Relaxed structures from a DFT study of Ir(MeCp)(cod) adsorbed on Ir(111)

They can include metastable forms and reference structures, such as a clean host or a free molecule. Learned potentials proposed many of the starting structures, and made any amorphous part.

A slab (C14H19Ir151), relaxed in rev-vdW-DF2 with the first 100 atoms held:
184
Lattice="13.643 0 0 -6.8215 11.8152 0 0 0 32.5" pbc="T T F"
Ir 1.364 0.788 6
Ir 4.093 0.788 6
Ir 6.821 0.788 6
Ir 9.55 0.788 6
Ir 12.279 0.788 6
Ir 0 3.151 6
Ir 2.729 3.151 6
Ir 5.457 3.151 6
Ir 8.186 3.151 6
Ir 10.914 3.151 6
Ir -1.364 5.514 6
Ir 1.364 5.514 6
Ir 4.093 5.514 6
Ir 6.822 5.514 6
Ir 9.55 5.514 6
Ir -2.729 7.877 6
Ir 0 7.877 6
Ir 2.729 7.877 6
Ir 5.457 7.877 6
Ir 8.186 7.877 6
Ir -4.093 10.24 6
Ir -1.364 10.24 6
Ir 1.364 10.24 6
Ir 4.093 10.24 6
Ir 6.822 10.24 6
Ir 0 0 8.228
Ir 2.729 0 8.228
Ir 5.457 0 8.228
Ir 8.186 0 8.228
Ir 10.914 0 8.228
Ir -1.364 2.363 8.228
Ir 1.364 2.363 8.228
Ir 4.093 2.363 8.228
Ir 6.822 2.363 8.228
Ir 9.55 2.363 8.228
Ir -2.729 4.726 8.228
Ir 0 4.726 8.228
Ir 2.729 4.726 8.228
Ir 5.457 4.726 8.228
Ir 8.186 4.726 8.228
Ir -4.093 7.089 8.228
Ir -1.364 7.089 8.228
Ir 1.364 7.089 8.228
Ir 4.093 7.089 8.228
Ir 6.821 7.089 8.228
Ir -5.457 9.452 8.228
Ir -2.729 9.452 8.228
Ir 0 9.452 8.228
Ir 2.729 9.452 8.228
Ir 5.457 9.452 8.228
Ir 0 1.575 10.456
Ir 2.729 1.575 10.456
Ir 5.457 1.575 10.456
Ir 8.186 1.575 10.456
Ir 10.914 1.575 10.456
Ir -1.364 3.938 10.456
Ir 1.364 3.938 10.456
Ir 4.093 3.938 10.456
Ir 6.822 3.938 10.456
Ir 9.55 3.938 10.456
Ir -2.729 6.301 10.456
Ir 0 6.301 10.456
Ir 2.729 6.301 10.456
Ir 5.457 6.301 10.456
Ir 8.186 6.301 10.456
Ir -4.093 8.665 10.456
Ir -1.364 8.665 10.456
Ir 1.364 8.665 10.456
Ir 4.093 8.665 10.456
Ir 6.821 8.665 10.456
Ir -5.457 11.027 10.456
Ir -2.729 11.027 10.456
Ir 0 11.027 10.456
Ir 2.729 11.027 10.456
Ir 5.457 11.027 10.456
Ir 1.364 0.788 12.684
Ir 4.093 0.788 12.684
Ir 6.821 0.788 12.684
Ir 9.55 0.788 12.684
Ir 12.279 0.788 12.684
Ir 0 3.151 12.684
Ir 2.729 3.151 12.684
Ir 5.457 3.151 12.684
Ir 8.186 3.151 12.684
Ir 10.914 3.151 12.684
Ir -1.364 5.514 12.684
Ir 1.364 5.514 12.684
Ir 4.093 5.514 12.684
Ir 6.822 5.514 12.684
Ir 9.55 5.514 12.684
Ir -2.729 7.877 12.684
Ir 0 7.877 12.684
Ir 2.729 7.877 12.684
Ir 5.457 7.877 12.684
Ir 8.186 7.877 12.684
Ir -4.093 10.24 12.684
Ir -1.364 10.24 12.684
Ir 1.364 10.24 12.684
Ir 4.093 10.24 12.684
Ir 6.822 10.24 12.684
Ir 2.733 -0.001 14.902
Ir 5.459 -0.001 14.903
Ir 8.188 -0.001 14.901
Ir 1.369 2.363 14.897
Ir 4.097 2.363 14.902
Ir 6.823 2.362 14.902
Ir 9.555 2.36 14.913
Ir 12.278 2.359 14.908
Ir -2.726 4.724 14.906
Ir 0.003 4.725 14.903
Ir 2.733 4.725 14.902
Ir 5.46 4.725 14.904
Ir 8.187 4.725 14.902
Ir -4.09 7.087 14.904
Ir -1.362 7.087 14.905
Ir 1.367 7.087 14.903
Ir 4.096 7.087 14.903
Ir 6.824 7.088 14.903
Ir 2.732 9.449 14.9
Ir -5.454 9.45 14.904
Ir -2.726 9.45 14.905
Ir 0.002 9.451 14.903
Ir 5.461 9.454 14.913
Ir -6.819 11.812 14.905
Ir 4.097 11.813 14.906
Ir 0.018 1.584 17.074
Ir 2.732 1.575 17.087
Ir 5.459 1.574 17.089
Ir 8.178 1.574 17.089
Ir 10.909 1.575 17.109
Ir -1.36 3.943 17.09
Ir 1.369 3.938 17.089
Ir 4.095 3.938 17.089
Ir 6.822 3.937 17.09
Ir 9.547 3.944 17.09
Ir -2.727 6.301 17.091
Ir 0.002 6.301 17.09
Ir 2.729 6.299 17.088
Ir 5.459 6.299 17.09
Ir 8.187 6.3 17.09
Ir -4.091 8.663 17.09
Ir -1.363 8.663 17.089
Ir 1.363 8.659 17.087
Ir 4.092 8.658 17.09
Ir 6.828 8.658 17.091
Ir -5.448 11.025 17.086
Ir -2.727 11.027 17.089
Ir -0.002 11.026 17.089
Ir 2.717 11.017 17.08
Ir 5.463 11.024 17.109
H 10.605 1.224 19.232
H 5.339 11.152 19.3
H -1.237 3.203 19.702
H 2.085 10.671 19.684
H 4.163 8.716 19.776
H -6.039 11.418 19.901
C 12.348 0.167 20.045
C 11.434 1.278 19.995
H 0.538 1.305 20.245
C 11.758 2.686 20.445
C 0.157 0.299 20.488
H 10.813 3.253 20.464
H 3.04 7.679 20.665
C 2.349 10.685 20.744
C 3.78 8.488 20.787
H 4.616 8.108 21.391
C 3.155 9.69 21.411
H 7.996 0.635 21.531
Ir 4.087 11.781 21.573
C 1.851 11.622 21.722
C -1.242 2.686 21.84
H -0.144 2.666 21.761
C -6.531 11.801 21.988
H 7.345 10.731 22.109
H 1.139 0.541 22.432
H -1.492 3.624 22.358
C 11.923 1.501 22.676
C 12.654 0.267 22.755
C 3.206 10.066 22.786
C 2.412 11.251 22.981
H 11.334 1.773 23.559
H 3.766 9.543 23.558
H 5.758 11.536 23.703
H 2.254 11.761 23.928

A slab (C14H19Ir151), relaxed in rev-vdW-DF2 with the first 100 atoms held:
184
Lattice="13.643 0 0 -6.8215 11.8152 0 0 0 32.5" pbc="T T F"
Ir 1.364 0.788 6
Ir 4.093 0.788 6
Ir 6.821 0.788 6
Ir 9.55 0.788 6
Ir 12.279 0.788 6
Ir 0 3.151 6
Ir 2.729 3.151 6
Ir 5.457 3.151 6
Ir 8.186 3.151 6
Ir 10.914 3.151 6
Ir -1.364 5.514 6
Ir 1.364 5.514 6
Ir 4.093 5.514 6
Ir 6.822 5.514 6
Ir 9.55 5.514 6
Ir -2.729 7.877 6
Ir 0 7.877 6
Ir 2.729 7.877 6
Ir 5.457 7.877 6
Ir 8.186 7.877 6
Ir -4.093 10.24 6
Ir -1.364 10.24 6
Ir 1.364 10.24 6
Ir 4.093 10.24 6
Ir 6.822 10.24 6
Ir 0 0 8.228
Ir 2.729 0 8.228
Ir 5.457 0 8.228
Ir 8.186 0 8.228
Ir 10.914 0 8.228
Ir -1.364 2.363 8.228
Ir 1.364 2.363 8.228
Ir 4.093 2.363 8.228
Ir 6.822 2.363 8.228
Ir 9.55 2.363 8.228
Ir -2.729 4.726 8.228
Ir 0 4.726 8.228
Ir 2.729 4.726 8.228
Ir 5.457 4.726 8.228
Ir 8.186 4.726 8.228
Ir -4.093 7.089 8.228
Ir -1.364 7.089 8.228
Ir 1.364 7.089 8.228
Ir 4.093 7.089 8.228
Ir 6.821 7.089 8.228
Ir -5.457 9.452 8.228
Ir -2.729 9.452 8.228
Ir 0 9.452 8.228
Ir 2.729 9.452 8.228
Ir 5.457 9.452 8.228
Ir 0 1.575 10.456
Ir 2.729 1.575 10.456
Ir 5.457 1.575 10.456
Ir 8.186 1.575 10.456
Ir 10.914 1.575 10.456
Ir -1.364 3.938 10.456
Ir 1.364 3.938 10.456
Ir 4.093 3.938 10.456
Ir 6.822 3.938 10.456
Ir 9.55 3.938 10.456
Ir -2.729 6.301 10.456
Ir 0 6.301 10.456
Ir 2.729 6.301 10.456
Ir 5.457 6.301 10.456
Ir 8.186 6.301 10.456
Ir -4.093 8.665 10.456
Ir -1.364 8.665 10.456
Ir 1.364 8.665 10.456
Ir 4.093 8.665 10.456
Ir 6.821 8.665 10.456
Ir -5.457 11.027 10.456
Ir -2.729 11.027 10.456
Ir 0 11.027 10.456
Ir 2.729 11.027 10.456
Ir 5.457 11.027 10.456
Ir 1.364 0.788 12.684
Ir 4.093 0.788 12.684
Ir 6.821 0.788 12.684
Ir 9.55 0.788 12.684
Ir 12.279 0.788 12.684
Ir 0 3.151 12.684
Ir 2.729 3.151 12.684
Ir 5.457 3.151 12.684
Ir 8.186 3.151 12.684
Ir 10.914 3.151 12.684
Ir -1.364 5.514 12.684
Ir 1.364 5.514 12.684
Ir 4.093 5.514 12.684
Ir 6.822 5.514 12.684
Ir 9.55 5.514 12.684
Ir -2.729 7.877 12.684
Ir 0 7.877 12.684
Ir 2.729 7.877 12.684
Ir 5.457 7.877 12.684
Ir 8.186 7.877 12.684
Ir -4.093 10.24 12.684
Ir -1.364 10.24 12.684
Ir 1.364 10.24 12.684
Ir 4.093 10.24 12.684
Ir 6.822 10.24 12.684
Ir 2.731 -0.001 14.903
Ir 5.457 -0.001 14.901
Ir -1.361 2.362 14.902
Ir 1.367 2.362 14.903
Ir 4.095 2.362 14.904
Ir 6.823 2.361 14.902
Ir 9.552 2.362 14.903
Ir -2.726 4.725 14.905
Ir 0.003 4.725 14.904
Ir 2.732 4.723 14.902
Ir 5.457 4.725 14.902
Ir 8.188 4.725 14.903
Ir -4.09 7.087 14.903
Ir -1.361 7.088 14.904
Ir 1.372 7.089 14.901
Ir 4.095 7.097 14.922
Ir 6.821 7.088 14.901
Ir 2.743 9.448 14.922
Ir 5.453 9.444 14.92
Ir -5.455 9.453 14.902
Ir -2.726 9.451 14.902
Ir 0.005 9.452 14.905
Ir -6.82 11.812 14.903
Ir 1.363 11.814 14.899
Ir 4.096 11.811 14.901
Ir 0.003 1.578 17.09
Ir 2.729 1.575 17.088
Ir 5.457 1.573 17.088
Ir 8.184 1.578 17.09
Ir 10.914 1.579 17.09
Ir -1.364 3.938 17.088
Ir 1.364 3.936 17.09
Ir 4.094 3.936 17.09
Ir 6.822 3.936 17.088
Ir 9.552 3.938 17.089
Ir -2.727 6.3 17.088
Ir -0.001 6.299 17.09
Ir 2.719 6.282 17.084
Ir 5.472 6.286 17.084
Ir 8.189 6.299 17.089
Ir -4.091 8.665 17.089
Ir -1.368 8.664 17.09
Ir 1.342 8.659 17.081
Ir 6.843 8.656 17.081
Ir -5.454 11.027 17.09
Ir -2.728 11.028 17.088
Ir -0.002 11.031 17.088
Ir 2.717 11.049 17.076
Ir 5.466 11.047 17.081
Ir 4.09 8.669 17.188
H 4.558 7.724 19.547
C 4.084 8.715 19.45
H 1.891 8.196 19.823
H 10.877 1.11 19.86
C 2.704 8.912 19.946
H 5.873 10.067 19.868
C 4.798 9.906 19.955
C 2.568 10.258 20.39
C 3.86 10.881 20.405
H 1.636 10.742 20.68
C 10.978 0.479 20.765
H 12.01 0.596 21.125
H 10.28 0.861 21.522
Ir 3.892 9.033 21.797
H 2.749 6.647 22.275
H 6.532 8.994 22.39
H 6.161 6.67 22.821
H 1.436 8.58 22.842
C 3.221 7.37 22.952
C 5.637 8.723 22.964
C 2.44 8.523 23.28
H 5.245 10.82 23.297
C 4.886 9.809 23.525
C 5.682 7.329 23.561
H 4.276 5.69 23.783
C 4.277 6.785 23.885
H 2.036 10.27 24.417
H 6.331 7.308 24.458
C 2.612 9.34 24.542
C 4.088 9.69 24.817
H 4.006 6.992 24.931
H 2.165 8.814 25.407
H 4.142 10.641 25.366
H 4.553 8.935 25.47

A slab (C14H19Ir151), relaxed in rev-vdW-DF2 with the first 100 atoms held:
184
Lattice="13.643 0 0 -6.8215 11.8152 0 0 0 32.5" pbc="T T F"
Ir 1.364 0.788 6
Ir 4.093 0.788 6
Ir 6.821 0.788 6
Ir 9.55 0.788 6
Ir 12.279 0.788 6
Ir 0 3.151 6
Ir 2.729 3.151 6
Ir 5.457 3.151 6
Ir 8.186 3.151 6
Ir 10.914 3.151 6
Ir -1.364 5.514 6
Ir 1.364 5.514 6
Ir 4.093 5.514 6
Ir 6.822 5.514 6
Ir 9.55 5.514 6
Ir -2.729 7.877 6
Ir 0 7.877 6
Ir 2.729 7.877 6
Ir 5.457 7.877 6
Ir 8.186 7.877 6
Ir -4.093 10.24 6
Ir -1.364 10.24 6
Ir 1.364 10.24 6
Ir 4.093 10.24 6
Ir 6.822 10.24 6
Ir 0 0 8.228
Ir 2.729 0 8.228
Ir 5.457 0 8.228
Ir 8.186 0 8.228
Ir 10.914 0 8.228
Ir -1.364 2.363 8.228
Ir 1.364 2.363 8.228
Ir 4.093 2.363 8.228
Ir 6.822 2.363 8.228
Ir 9.55 2.363 8.228
Ir -2.729 4.726 8.228
Ir 0 4.726 8.228
Ir 2.729 4.726 8.228
Ir 5.457 4.726 8.228
Ir 8.186 4.726 8.228
Ir -4.093 7.089 8.228
Ir -1.364 7.089 8.228
Ir 1.364 7.089 8.228
Ir 4.093 7.089 8.228
Ir 6.821 7.089 8.228
Ir -5.457 9.452 8.228
Ir -2.729 9.452 8.228
Ir 0 9.452 8.228
Ir 2.729 9.452 8.228
Ir 5.457 9.452 8.228
Ir 0 1.575 10.456
Ir 2.729 1.575 10.456
Ir 5.457 1.575 10.456
Ir 8.186 1.575 10.456
Ir 10.914 1.575 10.456
Ir -1.364 3.938 10.456
Ir 1.364 3.938 10.456
Ir 4.093 3.938 10.456
Ir 6.822 3.938 10.456
Ir 9.55 3.938 10.456
Ir -2.729 6.301 10.456
Ir 0 6.301 10.456
Ir 2.729 6.301 10.456
Ir 5.457 6.301 10.456
Ir 8.186 6.301 10.456
Ir -4.093 8.665 10.456
Ir -1.364 8.665 10.456
Ir 1.364 8.665 10.456
Ir 4.093 8.665 10.456
Ir 6.821 8.665 10.456
Ir -5.457 11.027 10.456
Ir -2.729 11.027 10.456
Ir 0 11.027 10.456
Ir 2.729 11.027 10.456
Ir 5.457 11.027 10.456
Ir 1.364 0.788 12.684
Ir 4.093 0.788 12.684
Ir 6.821 0.788 12.684
Ir 9.55 0.788 12.684
Ir 12.279 0.788 12.684
Ir 0 3.151 12.684
Ir 2.729 3.151 12.684
Ir 5.457 3.151 12.684
Ir 8.186 3.151 12.684
Ir 10.914 3.151 12.684
Ir -1.364 5.514 12.684
Ir 1.364 5.514 12.684
Ir 4.093 5.514 12.684
Ir 6.822 5.514 12.684
Ir 9.55 5.514 12.684
Ir -2.729 7.877 12.684
Ir 0 7.877 12.684
Ir 2.729 7.877 12.684
Ir 5.457 7.877 12.684
Ir 8.186 7.877 12.684
Ir -4.093 10.24 12.684
Ir -1.364 10.24 12.684
Ir 1.364 10.24 12.684
Ir 4.093 10.24 12.684
Ir 6.822 10.24 12.684
Ir 2.734 0 14.897
Ir 5.461 0 14.902
Ir 8.188 -0.001 14.903
Ir -1.362 2.361 14.905
Ir 1.368 2.362 14.902
Ir 4.097 2.362 14.903
Ir 6.825 2.361 14.904
Ir 9.552 2.361 14.903
Ir -2.726 4.724 14.904
Ir 0.002 4.724 14.905
Ir 2.731 4.723 14.903
Ir 5.46 4.723 14.902
Ir 8.188 4.723 14.902
Ir -4.091 7.088 14.906
Ir -1.362 7.087 14.905
Ir 1.367 7.087 14.903
Ir 4.096 7.086 14.901
Ir 6.824 7.09 14.911
Ir 8.185 9.448 14.908
Ir -2.725 9.451 14.902
Ir 0.002 9.451 14.902
Ir 2.73 9.452 14.9
Ir 5.461 9.452 14.906
Ir -6.821 11.813 14.905
Ir 4.099 11.812 14.915
Ir 0.003 1.581 17.087
Ir 2.731 1.575 17.088
Ir 5.459 1.574 17.089
Ir 8.187 1.575 17.09
Ir 10.913 1.581 17.091
Ir -1.363 3.938 17.09
Ir 1.366 3.938 17.089
Ir 4.094 3.937 17.089
Ir 6.823 3.937 17.09
Ir 9.551 3.937 17.089
Ir -2.726 6.3 17.09
Ir 0.001 6.3 17.089
Ir 2.728 6.297 17.088
Ir 5.454 6.292 17.089
Ir 8.191 6.293 17.09
Ir -4.084 8.663 17.089
Ir -1.362 8.664 17.09
Ir 1.361 8.662 17.086
Ir 4.08 8.655 17.079
Ir 6.821 8.657 17.109
Ir -5.441 11.037 17.075
Ir -2.726 11.028 17.088
Ir 0.001 11.026 17.088
Ir 2.723 11.026 17.09
Ir 5.457 11.029 17.111
H 6.432 8.552 19.224
H 5.443 10.793 19.293
H 3.559 8.084 19.66
H -4.633 9.273 19.705
H 2.68 10.806 19.841
H -0.118 0.877 19.9
C 6.852 9.269 19.99
C 6.268 10.585 20.039
H -5.536 11.705 20.263
C 8.254 8.927 20.444
C 0.213 0.006 20.491
H 8.335 7.828 20.469
C 3.699 8.291 20.723
H 1.273 10.185 20.713
C 2.317 10.517 20.843
H 4.808 6.458 21.445
C 3.15 9.425 21.427
H 2.32 11.412 21.48
Ir 5.44 9.373 21.561
C 4.345 7.415 21.67
C -5.107 9.505 21.841
H -4.634 10.496 21.761
C -0.028 0.266 21.987
H 12.754 0.945 22.097
H 0.837 0.786 22.442
H -4.383 8.862 22.363
C 7.259 9.607 22.672
C 3.529 9.273 22.794
C 6.475 10.809 22.75
C 4.261 8.044 22.948
H 7.237 8.96 23.555
H 3.302 9.98 23.59
H 5.944 10.983 23.694
H 4.668 7.659 23.88

A slab (C14H19Ir151), relaxed in rev-vdW-DF2 with the first 100 atoms held:
184
Lattice="13.643 0 0 -6.8215 11.8152 0 0 0 32.5" pbc="T T F"
Ir 1.364 0.788 6
Ir 4.093 0.788 6
Ir 6.821 0.788 6
Ir 9.55 0.788 6
Ir 12.279 0.788 6
Ir 0 3.151 6
Ir 2.729 3.151 6
Ir 5.457 3.151 6
Ir 8.186 3.151 6
Ir 10.914 3.151 6
Ir -1.364 5.514 6
Ir 1.364 5.514 6
Ir 4.093 5.514 6
Ir 6.822 5.514 6
Ir 9.55 5.514 6
Ir -2.729 7.877 6
Ir 0 7.877 6
Ir 2.729 7.877 6
Ir 5.457 7.877 6
Ir 8.186 7.877 6
Ir -4.093 10.24 6
Ir -1.364 10.24 6
Ir 1.364 10.24 6
Ir 4.093 10.24 6
Ir 6.822 10.24 6
Ir 0 0 8.228
Ir 2.729 0 8.228
Ir 5.457 0 8.228
Ir 8.186 0 8.228
Ir 10.914 0 8.228
Ir -1.364 2.363 8.228
Ir 1.364 2.363 8.228
Ir 4.093 2.363 8.228
Ir 6.822 2.363 8.228
Ir 9.55 2.363 8.228
Ir -2.729 4.726 8.228
Ir 0 4.726 8.228
Ir 2.729 4.726 8.228
Ir 5.457 4.726 8.228
Ir 8.186 4.726 8.228
Ir -4.093 7.089 8.228
Ir -1.364 7.089 8.228
Ir 1.364 7.089 8.228
Ir 4.093 7.089 8.228
Ir 6.821 7.089 8.228
Ir -5.457 9.452 8.228
Ir -2.729 9.452 8.228
Ir 0 9.452 8.228
Ir 2.729 9.452 8.228
Ir 5.457 9.452 8.228
Ir 0 1.575 10.456
Ir 2.729 1.575 10.456
Ir 5.457 1.575 10.456
Ir 8.186 1.575 10.456
Ir 10.914 1.575 10.456
Ir -1.364 3.938 10.456
Ir 1.364 3.938 10.456
Ir 4.093 3.938 10.456
Ir 6.822 3.938 10.456
Ir 9.55 3.938 10.456
Ir -2.729 6.301 10.456
Ir 0 6.301 10.456
Ir 2.729 6.301 10.456
Ir 5.457 6.301 10.456
Ir 8.186 6.301 10.456
Ir -4.093 8.665 10.456
Ir -1.364 8.665 10.456
Ir 1.364 8.665 10.456
Ir 4.093 8.665 10.456
Ir 6.821 8.665 10.456
Ir -5.457 11.027 10.456
Ir -2.729 11.027 10.456
Ir 0 11.027 10.456
Ir 2.729 11.027 10.456
Ir 5.457 11.027 10.456
Ir 1.364 0.788 12.684
Ir 4.093 0.788 12.684
Ir 6.821 0.788 12.684
Ir 9.55 0.788 12.684
Ir 12.279 0.788 12.684
Ir 0 3.151 12.684
Ir 2.729 3.151 12.684
Ir 5.457 3.151 12.684
Ir 8.186 3.151 12.684
Ir 10.914 3.151 12.684
Ir -1.364 5.514 12.684
Ir 1.364 5.514 12.684
Ir 4.093 5.514 12.684
Ir 6.822 5.514 12.684
Ir 9.55 5.514 12.684
Ir -2.729 7.877 12.684
Ir 0 7.877 12.684
Ir 2.729 7.877 12.684
Ir 5.457 7.877 12.684
Ir 8.186 7.877 12.684
Ir -4.093 10.24 12.684
Ir -1.364 10.24 12.684
Ir 1.364 10.24 12.684
Ir 4.093 10.24 12.684
Ir 6.822 10.24 12.684
Ir 0 0.002 14.907
Ir 2.731 -0.001 14.903
Ir 8.188 -0.001 14.904
Ir 10.918 0 14.903
Ir -1.361 2.375 14.924
Ir 1.363 2.364 14.903
Ir 4.095 2.362 14.904
Ir 6.825 2.362 14.902
Ir 9.557 2.364 14.9
Ir -2.719 4.721 14.921
Ir -0.007 4.721 14.92
Ir 2.728 4.726 14.906
Ir 5.46 4.725 14.903
Ir 8.188 4.728 14.901
Ir -1.362 7.083 14.899
Ir 1.368 7.087 14.9
Ir 4.095 7.088 14.903
Ir 6.823 7.089 14.904
Ir 9.55 7.087 14.9
Ir -5.456 9.451 14.903
Ir -2.726 9.45 14.902
Ir 0.002 9.451 14.903
Ir 2.731 9.451 14.903
Ir 5.459 9.452 14.903
Ir -1.362 11.814 14.905
Ir 0.013 1.561 17.089
Ir 2.732 1.573 17.089
Ir 5.458 1.574 17.088
Ir 8.185 1.574 17.091
Ir 10.903 1.556 17.081
Ir 1.385 3.933 17.084
Ir 4.096 3.939 17.09
Ir 6.819 3.937 17.09
Ir 9.523 3.931 17.078
Ir -2.734 6.325 17.082
Ir 0.011 6.325 17.077
Ir 2.731 6.302 17.091
Ir 5.456 6.302 17.089
Ir 8.184 6.302 17.091
Ir -4.093 8.67 17.09
Ir -1.364 8.665 17.092
Ir 1.366 8.667 17.09
Ir 4.094 8.664 17.089
Ir 6.82 8.666 17.089
Ir -5.456 11.025 17.09
Ir -2.727 11.028 17.089
Ir 0 11.027 17.088
Ir 2.727 11.024 17.09
Ir 5.458 11.024 17.091
Ir -1.358 3.93 17.203
H -2.252 4.905 19.136
C -1.393 3.99 19.309
H 8.488 6.386 19.516
H 10.735 2.401 19.904
H 0.317 5.387 19.862
H -4.051 8.35 19.943
H -1.878 7.536 20.123
C 11.584 3.018 20.202
C -0.366 4.6 20.182
H 8.729 4.31 20.645
C 8.667 6.511 20.608
C -3.983 7.665 20.808
C -2.543 7.178 20.92
H 7.674 6.742 21.038
Ir -2.333 5.049 21.071
C 9.183 5.187 21.127
C -0.346 3.926 21.435
C -1.381 2.939 21.451
H -4.242 8.27 21.693
C -1.914 6.843 22.162
H -0.829 6.996 22.21
H 0.339 4.134 22.256
H 12.517 1.042 22.386
C 9.689 5.018 22.461
H 10.89 1.721 22.572
C 11.959 1.977 22.55
H 9.605 4.012 22.89
H 8.87 6.858 23.236
H 12.247 2.379 23.53
C 9.682 6.157 23.478
C -2.606 6.882 23.509
H -2.719 7.928 23.852
H -1.945 6.388 24.24
H 9.452 5.754 24.476
